Relaxed structures: In0.5625Ga0.4375As/In0.25Ga0.75As0.75Sb0.25 on InP(001)

Each layer is strained to the substrate's lattice, and an alloy is one quasirandom cell.

A superlattice of the two layers (As41Ga31In17Sb7), relaxed in r2SCAN:
96
Lattice="8.3226 0 0 0 8.3226 0 0 0 35.3109" pbc="T T T"
Ga 4.212 4.193 0.658
In 4.179 8.301 0.677
In 8.279 4.191 0.849
In 8.306 8.295 0.877
As 2.221 4.251 2.148
As 6.103 4.169 2.273
As 2.135 8.228 2.33
As 6.186 0.005 2.402
In 2.12 2.139 3.718
Ga 6.19 2.135 3.713
Ga 2.13 6.178 3.676
Ga 6.197 6.2 3.697
As 0.002 6.14 5.015
As 8.21 2.186 5.131
As 4.161 6.154 5.097
As 4.268 2.177 5.218
Ga 4.196 4.206 6.593
Ga 8.284 4.202 6.551
In 4.194 8.288 6.615
In 8.28 8.288 6.574
As 2.073 4.172 7.888
As 6.248 4.269 8.007
As 2.076 0.011 8.103
As 6.236 8.221 8.221
In 6.227 2.146 9.589
In 2.103 2.158 9.579
In 2.101 6.186 9.574
Ga 6.231 6.181 9.576
As 8.22 6.214 10.997
As 0.008 2.095 11.12
As 4.272 6.128 11.086
As 4.162 2.204 11.211
Ga 4.201 4.207 12.645
In 8.301 4.197 12.638
In 4.204 8.289 12.609
In 8.274 8.276 12.607
As 2.176 4.276 14.073
As 2.075 8.203 14.125
As 6.163 4.164 14.156
As 6.242 0.003 14.259
In 2.084 2.088 15.541
Ga 6.229 2.121 15.574
Ga 2.091 6.229 15.572
Ga 6.232 6.207 15.562
As 4.174 6.225 16.938
As 4.253 2.096 17.02
As 8.222 2.1 17.032
As 8.307 6.219 16.952
Ga 4.262 8.297 18.284
Ga 4.168 4.186 18.365
Ga 8.303 4.183 18.398
Ga 8.211 8.299 18.354
As 2.094 4.174 19.765
As 6.216 4.191 19.753
Sb 2.123 8.305 19.771
As 6.186 8.288 19.796
Ga 6.147 2.113 21.106
Ga 2.175 2.178 21.206
Ga 6.153 6.202 21.195
Ga 2.169 6.139 21.269
Sb 8.29 2.051 22.608
As 4.191 2.196 22.611
As 4.186 6.104 22.697
Sb 8.295 6.283 22.718
In 4.232 0.023 24.096
Ga 4.186 4.105 24.203
Ga 8.211 0.055 24.258
In 0.002 4.116 24.405
Sb 2.011 0.079 25.749
As 6.28 0.099 25.75
As 2.227 4.058 25.774
As 6.111 4.062 25.759
Ga 6.224 2.097 27.225
In 6.233 6.231 27.224
Ga 2.102 2.15 27.323
In 2.095 6.152 27.342
As 4.195 2.088 28.666
As 8.293 2.125 28.679
As 4.204 6.227 28.847
As 8.285 6.207 28.863
Ga 4.242 0.042 30.061
Ga 8.235 0.045 30.12
Ga 4.19 4.114 30.13
Ga 8.294 4.12 30.2
As 6.188 0.035 31.544
As 2.124 4.13 31.527
Sb 2.126 0.028 31.57
As 6.201 4.123 31.558
Ga 6.137 6.23 32.885
Ga 6.137 2.09 32.977
Ga 2.204 2.195 33.046
Ga 2.199 6.127 32.984
Sb 8.315 2.083 34.432
As 4.203 6.149 34.431
Sb 8.296 6.24 34.355
As 4.187 2.182 34.506
